Relaxed crystal structures

FeRhAl2 (Fm-3m), no spin, relaxed in r2SCAN:
{"group": "Fm-3m", "cell": {"a": 5.832}, "sites": [["Fe", "4a", 0, 0, 0], ["Rh", "4b", 0.5, 0.5, 0.5], ["Al", "8c", 0.25, 0.25, 0.25]]}

Ca2Fe3RhAs4 (P42/mcm), relaxed in r2SCAN:
{"group": "P4_2/mcm", "cell": {"a": 5.641, "c": 11.495}, "sites": [["Rh", "2b", 0, 0, 0.25], ["Fe", "2d", 0.5, 0.5, 0.25], ["Fe", "4e", 0, 0.5, 0.25], ["Ca", "4i", 0.2436, 0.2436, 0], ["As", "8o", 0.2566, 0.2566, 0.3683]]}

Ca2Fe3RhAs4 (P42/mcm), relaxed in PBEsol:
{"group": "P4_2/mcm", "cell": {"a": 5.611, "c": 10.288}, "sites": [["Rh", "2b", 0, 0, 0.25], ["Fe", "2d", 0.5, 0.5, 0.25], ["Fe", "4e", 0, 0.5, 0.25], ["Ca", "4i", 0.2457, 0.2457, 0], ["As", "8o", 0.261, 0.261, 0.3671]]}

Co4RhPt3 (P4/mmm), relaxed in r2SCAN:
{"group": "P4/mmm", "cell": {"a": 5.355, "c": 3.691}, "sites": [["Rh", "1a", 0, 0, 0], ["Pt", "1c", 0.5, 0.5, 0], ["Pt", "2f", 0, 0.5, 0], ["Co", "4k", 0.2438, 0.2438, 0.5]]}

Co4RhPt3 (Pmm2), relaxed in r2SCAN:
{"group": "Pmm2", "cell": {"a": 4.252, "b": 5.378, "c": 4.591}, "sites": [["Rh", "1a", 0, 0, 0.82], ["Pt", "1b", 0, 0.5, 0.8228], ["Pt", "1c", 0.5, 0, 0.1803], ["Pt", "1d", 0.5, 0.5, 0.1822], ["Co", "2g", 0, 0.2481, 0.342], ["Co", "2h", 0.5, 0.2448, 0.6648]]}

Co4RhPt3 (R-3m), relaxed in r2SCAN:
{"group": "R-3m", "cell": {"a": 5.343, "c": 12.825}, "sites": [["Rh", "3a", 0, 0, 0], ["Pt", "9e", 0.5, 0, 0], ["Co", "3b", 0, 0, 0.5], ["Co", "9d", 0.5, 0, 0.5]]}
